Relaxed surfaces of MgGaF5 (C2221)

Miller indices refer to the conventional cell with roughly a = 4.8 Å, b = 14.5 Å, c = 4.6 Å. A slab's termination, or an adsorbate's site, needn't be the most stable one. Unless it was free, the lattice is the bulk crystal's, which may come from another functional.

A (010) slab (20 F, 4 Ga and 4 Mg atoms), relaxed in r2SCAN:
28
Lattice="4.5747 0 0 0 4.7439 0 0 0 28.4606" pbc="T T F"
F 2.812 1.878 6.863
Ga 3.3 2.294 8.459
F 0.103 1.059 8.594
F 2.227 3.803 8.61
Mg 1.085 4.727 9.828
F 4.329 3.217 9.896
F 2.429 1.501 9.973
F 0.123 0.822 11.441
F 2.078 3.91 11.44
Mg 3.399 2.376 11.554
F 2.248 1.44 12.788
F 4.544 3.305 12.786
Ga 1.109 0.001 12.933
F 4.54 0.772 14.231
F 2.253 3.972 14.23
Ga 3.397 4.743 15.527
F 2.256 1.439 15.674
F 4.535 3.304 15.673
Mg 1.111 2.368 16.906
F 4.366 0.834 17.02
F 2.41 3.922 17.02
F 0.142 3.243 18.488
Mg 3.372 0.017 18.632
F 2.041 1.527 18.564
F 4.514 0.941 19.851
F 2.39 3.685 19.867
Ga 1.013 2.449 20.002
F 0.524 2.866 21.598

A (010) slab with H2O added as an adsorbate (40 F, 8 Ga, 2 H, 8 Mg and 1 O atoms), relaxed in r2SCAN with the first 42 atoms held:
59
Lattice="4.5747 4.7439 0 -4.5747 4.7439 0 0 0 28.4606" pbc="T T F"
F -1.763 1.878 5.613
F -1.763 6.622 5.613
Ga -1.274 2.294 7.209
Ga -1.274 7.038 7.209
F 0.103 1.059 7.344
F 0.103 5.803 7.344
F -2.348 3.803 7.36
F 2.227 3.803 7.36
F -0.246 3.217 8.646
Mg -3.49 4.727 8.578
Mg 1.085 4.727 8.578
F -0.246 7.961 8.646
F -2.145 6.245 8.723
F 2.429 6.245 8.723
F 0.123 0.822 10.191
F -2.496 3.91 10.19
F 2.078 3.91 10.19
F 0.123 5.566 10.191
Mg -1.176 2.376 10.304
Mg -1.176 7.12 10.304
F -0.031 3.305 11.536
F -2.327 6.184 11.538
F 2.248 6.184 11.538
F -0.031 8.049 11.536
Ga -3.465 4.745 11.683
Ga 1.109 4.745 11.683
F -0.034 0.772 12.981
F -2.322 3.972 12.98
F 2.253 3.972 12.98
F -0.034 5.516 12.981
Ga -1.178 4.743 14.277
Ga 3.397 4.743 14.277
F -0.039 3.304 14.423
F -2.318 6.182 14.424
F 2.256 6.182 14.424
F -0.039 8.048 14.423
Mg 1.111 2.368 15.656
Mg 1.111 7.111 15.656
F -0.209 0.834 15.77
F -2.164 3.922 15.77
F 2.41 3.922 15.77
F -0.209 5.578 15.77
F 0.104 3.252 17.205
F 0.13 7.932 17.23
F 2.065 6.258 17.287
F -2.503 6.358 17.335
Mg 3.385 4.701 17.379
Mg -1.212 4.799 17.379
F -0.025 0.925 18.554
F -2.215 3.757 18.624
F -0.044 5.639 18.65
Ga 0.953 2.477 18.697
F 2.237 3.793 18.704
Ga 1.066 7.148 18.845
F 0.018 8.009 19.974
H 2.395 5.322 20.112
O 2.27 6.281 20.151
H -1.428 1.958 20.279
F 0.212 2.816 20.258

A (010) slab (40 F, 8 Ga and 8 Mg atoms), relaxed in r2SCAN with the first 42 atoms held:
56
Lattice="4.5747 4.7439 0 -4.5747 4.7439 0 0 0 28.4606" pbc="T T F"
F -1.763 1.878 5.613
F -1.763 6.622 5.613
Ga -1.274 2.294 7.209
Ga -1.274 7.038 7.209
F 0.103 1.059 7.344
F 0.103 5.803 7.344
F -2.348 3.803 7.36
F 2.227 3.803 7.36
F -0.246 3.217 8.646
Mg -3.49 4.727 8.578
Mg 1.085 4.727 8.578
F -0.246 7.961 8.646
F -2.145 6.245 8.723
F 2.429 6.245 8.723
F 0.123 0.822 10.191
F -2.496 3.91 10.19
F 2.078 3.91 10.19
F 0.123 5.566 10.191
Mg -1.176 2.376 10.304
Mg -1.176 7.12 10.304
F -0.031 3.305 11.536
F -2.327 6.184 11.538
F 2.248 6.184 11.538
F -0.031 8.049 11.536
Ga -3.465 4.745 11.683
Ga 1.109 4.745 11.683
F -0.034 0.772 12.981
F -2.322 3.972 12.98
F 2.253 3.972 12.98
F -0.034 5.516 12.981
Ga -1.178 4.743 14.277
Ga 3.397 4.743 14.277
F -0.039 3.304 14.423
F -2.318 6.182 14.424
F 2.256 6.182 14.424
F -0.039 8.048 14.423
Mg 1.111 2.368 15.656
Mg 1.111 7.111 15.656
F -0.209 0.834 15.77
F -2.164 3.922 15.77
F 2.41 3.922 15.77
F -0.209 5.578 15.77
F 0.143 3.243 17.238
F 0.142 7.989 17.235
F -2.534 6.268 17.316
F 2.039 6.271 17.312
Mg -1.202 4.759 17.382
Mg 3.371 4.762 17.381
F -0.064 0.943 18.6
F -2.181 3.68 18.618
F 2.389 3.684 18.614
F -0.059 5.684 18.602
Ga 1.009 7.197 18.749
Ga 1.014 2.448 18.752
F 0.503 7.629 20.336
F 0.534 2.858 20.353
